Relaxed structures: Ia-3 Lu2O3(100) on R-3c Ga2O3(01-12)

1 cell of Lu2O3(100) on 4 of Ga2O3(01-12), with [010] along [2-1-10]; the film is strained by +3.9% and −2.6% in the plane and −0.4% along its normal. The learned potential PET-MAD placed the film on the substrate, for up to three pairs of terminations. DFT then relaxed up to 6 Å on each side of the interface, with the rest of the substrate held and the rest of the film rigid, and the same atoms of each slab alone.

The interface (80 Ga, 64 Lu and 216 O atoms), relaxed in r2SCAN+rVV10:
360
Lattice="9.971 0 0 0 10.6395 0 0 0 53.76" pbc="T T F"
O 1.763 0.865 7.183
O 6.748 0.865 7.183
O 0.734 3.525 7.184
O 5.719 3.525 7.184
O 1.763 6.185 7.183
O 6.748 6.185 7.183
O 0.734 8.844 7.184
O 5.719 8.844 7.184
Ga 2.32 2.64 7.609
Ga 7.305 2.64 7.609
Ga 0.178 5.299 7.608
Ga 5.163 5.299 7.608
Ga 2.32 7.96 7.609
Ga 7.305 7.96 7.609
Ga 0.178 10.618 7.608
Ga 5.163 10.618 7.608
O 4.029 1.434 8.173
O 9.014 1.434 8.173
O 3.454 4.095 8.172
O 8.439 4.095 8.172
O 4.029 6.754 8.173
O 9.014 6.754 8.173
O 3.454 9.415 8.172
O 8.439 9.415 8.172
Ga 2.539 0.275 8.984
Ga 7.524 0.275 8.984
Ga 4.943 2.933 8.984
Ga 9.928 2.933 8.984
Ga 2.539 5.594 8.984
Ga 7.524 5.594 8.984
Ga 4.943 8.253 8.984
Ga 9.928 8.253 8.984
O 1.713 2.186 9.416
O 6.699 2.186 9.416
O 0.785 4.846 9.415
O 5.77 4.846 9.415
O 1.713 7.506 9.416
O 6.699 7.506 9.416
O 0.785 10.166 9.415
O 5.77 10.166 9.415
O 3.261 0.429 10.769
O 8.246 0.429 10.769
O 4.22 3.087 10.769
O 9.205 3.087 10.769
O 3.261 5.749 10.769
O 8.246 5.749 10.769
O 4.22 8.406 10.769
O 9.205 8.406 10.769
Ga 2.491 2.326 11.141
Ga 7.476 2.326 11.141
Ga 0.003 4.985 11.139
Ga 4.988 4.985 11.139
Ga 2.491 7.646 11.141
Ga 7.476 7.646 11.141
Ga 0.003 10.305 11.139
Ga 4.988 10.305 11.139
O 0.98 1.133 11.897
O 5.966 1.133 11.897
O 1.513 3.793 11.897
O 6.498 3.793 11.897
O 0.98 6.453 11.897
O 5.966 6.453 11.897
O 1.513 9.113 11.897
O 6.498 9.113 11.897
Ga 0 2.605 12.662
Ga 4.986 2.605 12.662
Ga 2.493 5.265 12.662
Ga 7.478 5.265 12.662
Ga 0 7.925 12.662
Ga 4.986 7.925 12.662
Ga 2.493 10.585 12.662
Ga 7.478 10.585 12.662
O 3.249 1.842 12.999
O 8.235 1.842 12.999
O 4.229 4.502 12.999
O 9.215 4.502 12.999
O 3.249 7.162 12.999
O 8.235 7.162 12.999
O 4.229 9.821 12.999
O 9.215 9.821 12.999
O 1.736 0.101 14.427
O 6.722 0.101 14.427
O 0.756 2.76 14.427
O 5.742 2.76 14.427
O 1.736 5.42 14.427
O 6.722 5.42 14.427
O 0.756 8.08 14.427
O 5.742 8.08 14.427
Ga 2.493 1.997 14.764
Ga 7.478 1.997 14.764
Ga 0 4.657 14.764
Ga 4.986 4.657 14.764
Ga 2.493 7.317 14.764
Ga 7.478 7.317 14.764
Ga 0 9.977 14.764
Ga 4.986 9.977 14.764
O 4.005 0.809 15.528
O 8.991 0.809 15.528
O 3.473 3.469 15.528
O 8.458 3.469 15.528
O 4.005 6.129 15.528
O 8.991 6.129 15.528
O 3.473 8.789 15.528
O 8.458 8.789 15.528
Ga 0 2.281 16.293
Ga 4.986 2.281 16.293
Ga 2.493 4.941 16.293
Ga 7.478 4.941 16.293
Ga 0 7.601 16.293
Ga 4.986 7.601 16.293
Ga 2.493 10.261 16.293
Ga 7.478 10.261 16.293
O 1.736 1.518 16.63
O 6.722 1.518 16.63
O 0.756 4.178 16.63
O 5.742 4.178 16.63
O 1.736 6.838 16.63
O 6.722 6.838 16.63
O 0.756 9.498 16.63
O 5.742 9.498 16.63
O 4.229 2.437 18.058
O 9.215 2.437 18.058
O 3.249 5.097 18.058
O 8.235 5.097 18.058
O 4.229 7.756 18.058
O 9.215 7.756 18.058
O 3.249 10.416 18.058
O 8.235 10.416 18.058
Ga 2.493 1.674 18.395
Ga 7.478 1.674 18.395
Ga 0 4.333 18.395
Ga 4.986 4.333 18.395
Ga 2.493 6.993 18.395
Ga 7.478 6.993 18.395
Ga 0 9.653 18.395
Ga 4.986 9.653 18.395
O 0.965 0.477 19.147
O 5.96 0.498 19.133
O 1.511 3.13 19.126
O 6.519 3.155 19.112
O 0.981 5.797 19.112
O 5.973 5.8 19.116
O 1.5 8.465 19.128
O 6.497 8.48 19.131
Ga 9.957 1.949 19.915
Ga 4.965 1.97 19.901
Ga 2.545 4.578 19.861
Ga 7.489 4.597 19.911
Ga 4.963 7.239 19.855
Ga 0.024 7.255 19.898
Ga 2.448 9.927 19.931
Ga 7.477 9.953 19.904
O 3.243 1.168 20.32
O 8.225 1.209 20.327
O 4.246 3.839 20.306
O 9.239 3.844 20.346
O 3.26 6.498 20.273
O 8.248 6.512 20.261
O 4.192 9.176 20.254
O 9.159 9.153 20.324
O 5.784 7.418 21.529
O 0.799 2.046 21.621
O 5.69 2.147 21.602
O 1.875 4.701 21.573
O 6.729 4.744 21.621
O 0.707 7.337 21.632
O 6.633 10.171 21.611
O 1.659 9.993 21.66
Ga 7.307 1.433 22.046
Ga 0.213 4.095 22.039
Ga 2.378 6.501 22.039
Ga 7.556 6.784 21.992
Ga 4.924 9.34 21.973
Ga 2.511 1.274 22.103
Ga 9.876 9.148 22.118
Ga 5.003 3.822 22.189
O 3.412 7.968 22.773
O 9.087 5.487 22.855
O 3.838 10.615 22.931
O 8.928 0.081 23.036
O 8.287 8.222 23.005
O 3.547 2.607 23.144
O 8.369 2.674 23.068
O 4.244 5.296 23.159
Ga 5.051 7.003 23.236
Ga 7.551 4.466 23.297
Ga 0.064 1.67 23.35
Ga 2.347 9.421 23.438
Ga 7.202 9.79 23.42
O 5.652 8.768 23.714
O 0.754 3.39 23.773
O 1.919 5.893 23.831
O 6.745 6.234 23.775
O 0.694 8.627 23.822
O 1.548 0.626 23.898
O 6.455 0.845 23.892
O 6.082 3.564 23.989
Ga 0.32 6.695 24.015
Ga 2.455 4.052 24.091
Ga 4.581 1.185 24.196
Lu 7.383 2.364 25.351
Lu 7.721 7.596 25.363
Lu 5.147 4.955 25.461
Lu 0.322 10.215 25.524
O 9.589 6.517 25.648
O 3.249 3.854 25.729
O 4.321 0.908 25.947
O 8.566 0.83 26.083
O 1.855 8.843 26.125
O 8.799 3.565 26.245
O 6.685 6.164 26.344
O 6.407 8.896 26.347
O 9.05 8.876 26.633
O 6.115 3.48 26.693
O 4.023 6.236 26.73
O 1.275 0.845 26.86
Lu 0.541 7.566 27.414
Lu 2.71 10.13 27.524
Lu 4.766 2.125 27.612
Lu 9.816 2.185 27.572
Lu 2.758 4.822 27.618
Lu 7.708 4.832 27.619
Lu 5.456 7.499 27.647
Lu 7.619 10.132 27.585
O 6.335 1.054 28.504
O 1.371 3.398 28.545
O 8.975 6.366 28.54
O 3.968 8.706 28.611
O 1.716 6.247 28.83
O 9.043 0.627 28.924
O 4.072 3.775 28.878
O 1.246 9.096 28.877
O 3.625 0.913 28.996
O 6.239 5.911 28.976
O 8.639 3.486 29.075
O 6.695 8.814 29.091
Lu 0.186 4.883 29.761
Lu 5.153 10.163 29.798
Lu 7.65 1.849 30.122
Lu 2.63 2.529 30.127
Lu 7.664 7.165 30.119
Lu 2.65 7.865 30.092
Lu 0.162 10.169 30.427
Lu 5.168 4.861 30.479
O 1.704 0.917 31.224
O 6.698 3.471 31.226
O 3.599 6.237 31.226
O 8.594 8.791 31.223
O 6.196 0.593 31.33
O 1.204 3.774 31.333
O 9.096 5.938 31.333
O 4.104 9.114 31.331
O 8.921 1.025 31.684
O 3.952 3.37 31.684
O 6.349 6.337 31.685
O 1.379 8.688 31.684
Lu 0.494 2.186 32.664
Lu 5.481 2.185 32.663
Lu 2.657 4.854 32.664
Lu 7.645 4.853 32.662
Lu 4.821 7.523 32.664
Lu 9.807 7.524 32.663
Lu 2.658 10.175 32.664
Lu 7.643 10.174 32.665
O 3.936 1.026 33.644
O 8.94 3.371 33.645
O 1.362 6.34 33.646
O 6.365 8.684 33.644
O 1.21 0.596 33.998
O 6.193 3.772 33.995
O 4.109 5.934 33.993
O 9.089 9.113 33.998
O 6.69 0.917 34.103
O 1.713 3.47 34.101
O 8.585 6.235 34.102
O 3.61 8.791 34.104
Lu 0.166 4.853 34.862
Lu 5.149 10.175 34.87
Lu 2.652 1.854 35.215
Lu 7.647 2.536 35.21
Lu 2.653 7.173 35.21
Lu 7.646 7.854 35.215
Lu 5.15 4.854 35.555
Lu 0.165 10.174 35.563
O 8.585 0.917 36.324
O 3.609 3.471 36.321
O 6.689 6.237 36.322
O 1.712 8.79 36.324
O 4.11 0.618 36.431
O 9.089 3.794 36.428
O 1.21 5.913 36.428
O 6.189 9.093 36.43
O 1.364 1.018 36.783
O 6.364 3.368 36.781
O 3.936 6.344 36.781
O 8.937 8.689 36.782
Lu 4.822 2.204 37.761
Lu 9.807 2.203 37.761
Lu 2.658 4.854 37.762
Lu 7.644 4.856 37.762
Lu 0.496 7.505 37.761
Lu 5.479 7.505 37.762
Lu 2.659 10.173 37.76
Lu 7.643 10.173 37.761
O 6.348 1.02 38.743
O 1.379 3.364 38.742
O 8.922 6.346 38.741
O 3.955 8.69 38.742
O 9.094 0.615 39.09
O 4.104 3.793 39.096
O 6.196 5.915 39.095
O 1.208 9.091 39.092
O 3.599 0.916 39.199
O 8.595 3.471 39.201
O 1.705 6.237 39.2
O 6.699 8.79 39.199
Lu 0.173 4.844 40
Lu 5.125 10.179 39.986
Lu 7.615 1.899 40.318
Lu 7.632 7.17 40.319
Lu 2.661 2.522 40.354
Lu 2.654 7.844 40.355
Lu 5.209 4.809 40.691
Lu 0.165 10.195 40.676
O 3.634 6.205 41.419
O 6.166 0.638 41.521
O 1.715 0.893 41.463
O 6.761 3.486 41.484
O 9.095 5.961 41.491
O 1.246 3.787 41.565
O 8.584 8.822 41.553
O 4.065 9.113 41.602
O 8.92 1.058 41.864
O 3.981 3.281 41.887
O 6.36 6.384 41.866
O 1.338 8.71 41.976
Lu 9.706 7.394 42.817
Lu 7.508 10.313 42.777
Lu 0.357 2.305 42.915
Lu 2.826 4.811 42.93
Lu 4.877 7.477 42.897
Lu 2.589 10.168 42.942
Lu 5.585 2.336 43.097
Lu 7.5 4.899 43.166
O 1.35 6.298 43.724
O 6.282 8.843 43.761
O 9.032 3.596 43.888
O 5.914 4.019 44.122
O 3.99 1.038 44.18
O 4.016 6.09 44.234
O 1.187 0.715 44.261
O 6.724 0.839 44.34
O 8.623 6.404 44.327
O 1.811 3.494 44.396
O 3.475 8.945 44.609
Lu 5.295 10.133 44.971
Lu 0.15 5.09 45.059
Lu 2.457 1.84 45.292
Lu 2.586 7.058 45.283
O 1.393 5.935 46.495

The strained slab of Ia-3 Lu2O3(100) alone (64 Lu and 96 O atoms), relaxed in r2SCAN+rVV10:
160
Lattice="9.971 0 0 0 10.6395 0 0 0 35.84" pbc="T T F"
O 8.872 9.107 6.733
Lu 7.695 7.965 7.929
Lu 7.792 2.534 7.957
Lu 5.024 4.889 8.239
Lu 0.138 9.965 8.158
O 6.863 6.036 8.545
O 8.451 0.889 8.815
O 3.608 3.562 8.853
O 9.075 3.644 8.935
O 1.624 8.661 8.874
O 6.29 8.915 8.992
O 4.32 0.41 9.075
O 6.308 3.361 9.081
O 1.209 0.791 9.327
O 4.073 6.161 9.445
O 8.928 8.741 9.467
Lu 2.762 10.156 10.035
Lu 4.71 2.055 10.116
Lu 9.903 2.089 10.291
Lu 7.693 4.856 10.258
Lu 5.411 7.565 10.328
Lu 7.478 10.201 10.287
Lu 2.791 4.718 10.4
Lu 0.564 7.661 10.377
O 8.948 6.314 11.194
O 6.311 1.084 11.277
O 1.368 3.345 11.289
O 3.921 8.669 11.291
O 9.024 0.594 11.61
O 4.11 3.755 11.649
O 6.24 5.905 11.564
O 1.702 6.217 11.594
O 3.54 0.916 11.686
O 8.586 3.488 11.699
O 1.204 9.084 11.68
O 6.634 8.809 11.766
Lu 0.158 4.838 12.467
Lu 5.075 10.221 12.468
Lu 7.619 1.856 12.809
Lu 2.664 2.501 12.839
Lu 7.64 7.174 12.811
Lu 2.656 7.872 12.835
Lu 5.16 4.848 13.175
Lu 0.143 10.188 13.163
O 1.69 0.921 13.931
O 6.684 3.474 13.933
O 3.586 6.241 13.933
O 8.581 8.794 13.93
O 6.182 0.597 14.037
O 1.19 3.777 14.04
O 9.082 5.941 14.04
O 4.09 9.118 14.038
O 8.908 1.028 14.39
O 3.938 3.373 14.392
O 6.336 6.341 14.392
O 1.365 8.692 14.391
Lu 0.48 2.189 15.371
Lu 5.468 2.189 15.37
Lu 2.643 4.857 15.371
Lu 7.631 4.857 15.369
Lu 4.808 7.527 15.371
Lu 9.794 7.527 15.37
Lu 2.645 10.179 15.371
Lu 7.63 10.178 15.372
O 3.923 1.03 16.351
O 8.927 3.374 16.352
O 1.349 6.344 16.352
O 6.351 8.687 16.351
O 1.197 0.6 16.705
O 6.18 3.775 16.702
O 4.095 5.938 16.7
O 9.076 9.116 16.705
O 6.677 0.921 16.81
O 1.7 3.474 16.808
O 8.572 6.239 16.809
O 3.596 8.795 16.811
Lu 0.153 4.856 17.569
Lu 5.136 10.179 17.577
Lu 2.639 1.857 17.922
Lu 7.633 2.54 17.917
Lu 2.639 7.177 17.917
Lu 7.633 7.858 17.922
Lu 5.136 4.858 18.262
Lu 0.152 10.177 18.27
O 8.571 0.921 19.03
O 3.595 3.475 19.028
O 6.676 6.24 19.029
O 1.699 8.794 19.031
O 4.097 0.622 19.138
O 9.075 3.798 19.135
O 1.197 5.916 19.134
O 6.176 9.097 19.137
O 1.351 1.021 19.49
O 6.351 3.372 19.488
O 3.922 6.348 19.488
O 8.924 8.693 19.489
Lu 4.809 2.208 20.468
Lu 9.793 2.207 20.468
Lu 2.644 4.858 20.469
Lu 7.63 4.859 20.469
Lu 0.482 7.509 20.468
Lu 5.466 7.509 20.469
Lu 2.646 10.176 20.467
Lu 7.629 10.177 20.468
O 6.334 1.024 21.45
O 1.366 3.368 21.449
O 8.908 6.35 21.448
O 3.941 8.694 21.449
O 9.081 0.618 21.797
O 4.09 3.797 21.803
O 6.182 5.919 21.802
O 1.194 9.095 21.799
O 3.586 0.919 21.906
O 8.582 3.475 21.908
O 1.691 6.24 21.907
O 6.685 8.794 21.906
Lu 0.16 4.848 22.707
Lu 5.111 10.183 22.693
Lu 7.602 1.903 23.025
Lu 7.618 7.174 23.026
Lu 2.648 2.526 23.061
Lu 2.641 7.848 23.062
Lu 5.196 4.813 23.398
Lu 0.152 10.199 23.383
O 3.621 6.209 24.126
O 6.152 0.642 24.228
O 1.702 0.896 24.17
O 6.748 3.49 24.191
O 9.081 5.964 24.198
O 1.232 3.79 24.272
O 8.57 8.825 24.26
O 4.051 9.117 24.309
O 8.907 1.062 24.571
O 3.967 3.285 24.594
O 6.346 6.387 24.573
O 1.324 8.714 24.683
Lu 9.692 7.398 25.524
Lu 7.494 10.317 25.484
Lu 0.344 2.309 25.622
Lu 2.813 4.815 25.637
Lu 4.864 7.481 25.604
Lu 2.575 10.172 25.649
Lu 5.572 2.34 25.804
Lu 7.486 4.903 25.873
O 1.336 6.302 26.431
O 6.269 8.847 26.468
O 9.019 3.6 26.595
O 5.901 4.023 26.829
O 3.977 1.042 26.887
O 4.002 6.094 26.941
O 1.173 0.719 26.968
O 6.71 0.843 27.047
O 8.609 6.408 27.034
O 1.798 3.498 27.103
O 3.462 8.949 27.316
Lu 5.281 10.137 27.678
Lu 0.137 5.094 27.766
Lu 2.444 1.843 27.999
Lu 2.573 7.061 27.99
O 1.379 5.938 29.202

The strained slab of Ia-3 Lu2O3(100) alone (64 Lu and 96 O atoms), relaxed in r2SCAN+rVV10:
160
Lattice="9.971 0 0 0 10.6395 0 0 0 35.84" pbc="T T F"
O 3.886 0.532 6.676
Lu 2.558 1.476 7.867
Lu 7.368 7.454 8.058
Lu 4.981 10.246 8.128
Lu 0.269 4.686 8.292
O 1.911 3.354 8.661
O 8.736 6.07 8.654
O 6.045 6.025 8.834
O 6.594 0.836 8.888
O 3.636 8.749 8.896
O 8.848 8.714 8.859
O 1.18 0.493 9.005
O 6.261 8.747 9.211
O 3.879 0.907 9.413
O 1.334 5.972 9.443
O 9.091 3.505 9.451
Lu 4.845 7.422 10.123
Lu 7.726 10.082 10.084
Lu 7.574 4.965 10.179
Lu 9.871 7.415 10.2
Lu 5.537 1.918 10.342
Lu 0.427 1.999 10.299
Lu 2.598 9.956 10.264
Lu 2.607 4.58 10.367
O 8.912 0.891 11.257
O 3.991 3.204 11.267
O 1.361 8.525 11.281
O 6.346 6.325 11.401
O 6.707 3.401 11.494
O 9.06 5.847 11.541
O 3.632 6.072 11.531
O 6.224 0.477 11.64
O 1.244 3.619 11.606
O 8.607 8.694 11.646
O 4.105 8.95 11.622
O 1.667 0.781 11.751
Lu 5.185 4.755 12.442
Lu 0.152 10.025 12.472
Lu 7.665 1.724 12.81
Lu 2.675 2.374 12.833
Lu 7.678 7.099 12.813
Lu 2.691 7.715 12.786
Lu 0.153 4.745 13.132
Lu 5.161 10.015 13.152
O 3.627 0.788 13.917
O 8.602 3.341 13.92
O 1.73 6.108 13.92
O 6.707 8.661 13.918
O 9.107 0.464 14.025
O 4.128 3.641 14.027
O 6.207 5.805 14.027
O 1.228 8.986 14.024
O 6.382 0.89 14.378
O 1.382 3.241 14.379
O 8.955 6.209 14.379
O 3.954 8.554 14.378
Lu 4.84 2.054 15.357
Lu 9.824 2.055 15.358
Lu 2.677 4.725 15.356
Lu 7.66 4.725 15.358
Lu 0.513 7.393 15.357
Lu 5.497 7.393 15.359
Lu 2.675 10.044 15.359
Lu 7.661 10.042 15.358
O 1.397 0.895 16.338
O 6.366 3.238 16.34
O 3.972 6.208 16.339
O 8.94 8.552 16.338
O 4.122 0.465 16.692
O 9.112 3.644 16.687
O 1.226 5.807 16.689
O 6.213 8.983 16.692
O 8.613 0.787 16.798
O 3.617 3.343 16.796
O 6.716 6.108 16.795
O 1.723 8.661 16.797
Lu 5.169 4.726 17.556
Lu 0.181 10.042 17.564
Lu 2.679 1.724 17.909
Lu 7.656 2.405 17.904
Lu 2.679 7.043 17.904
Lu 7.656 7.725 17.91
Lu 0.182 4.724 18.248
Lu 5.168 10.044 18.257
O 6.716 0.788 19.018
O 1.722 3.342 19.016
O 8.612 6.107 19.015
O 3.617 8.661 19.017
O 1.222 0.485 19.124
O 6.213 3.666 19.122
O 4.121 5.784 19.122
O 9.113 8.961 19.125
O 3.97 0.889 19.476
O 8.939 3.234 19.475
O 1.397 6.21 19.475
O 6.367 8.561 19.477
Lu 0.511 2.073 20.456
Lu 5.499 2.073 20.455
Lu 2.676 4.723 20.456
Lu 7.661 4.724 20.456
Lu 4.839 7.375 20.455
Lu 9.825 7.374 20.455
Lu 2.675 10.045 20.455
Lu 7.662 10.045 20.454
O 8.958 0.888 21.436
O 3.954 3.232 21.435
O 6.383 6.214 21.436
O 1.38 8.558 21.437
O 6.211 0.487 21.787
O 1.228 3.663 21.789
O 9.107 5.785 21.79
O 4.126 8.964 21.785
O 1.731 0.788 21.893
O 6.708 3.341 21.894
O 3.628 6.107 21.895
O 8.603 8.663 21.893
Lu 5.166 4.724 22.655
Lu 0.181 10.045 22.661
Lu 7.652 1.76 23.037
Lu 2.667 2.404 23.028
Lu 7.665 7.048 23.028
Lu 2.683 7.69 23.039
Lu 0.183 4.726 23.356
Lu 5.168 10.047 23.421
O 8.63 3.362 24.122
O 1.704 6.092 24.124
O 9.11 0.51 24.25
O 4.093 3.68 24.187
O 6.237 5.774 24.186
O 3.612 0.789 24.315
O 6.727 8.665 24.313
O 1.224 8.941 24.25
O 6.349 0.875 24.616
O 1.387 3.208 24.573
O 8.95 6.247 24.57
O 3.989 8.577 24.616
Lu 2.546 9.955 25.519
Lu 7.787 10.138 25.521
Lu 9.862 2.163 25.625
Lu 4.811 2.295 25.568
Lu 5.523 7.162 25.568
Lu 0.471 7.291 25.628
Lu 2.588 4.663 25.732
Lu 7.743 4.792 25.728
O 6.486 3.188 26.406
O 3.851 6.263 26.404
O 1.233 0.701 26.464
O 9.104 8.755 26.471
O 9.133 3.623 26.947
O 3.735 3.386 26.987
O 1.205 5.835 26.955
O 6.603 6.069 26.984
O 8.441 0.692 27.261
O 1.898 8.767 27.26
Lu 0.183 10.049 27.648
Lu 7.67 2.597 28.014
Lu 2.67 6.865 28.014
Lu 5.166 4.729 28.128
O 6.412 3.513 29.244
O 3.919 5.941 29.245
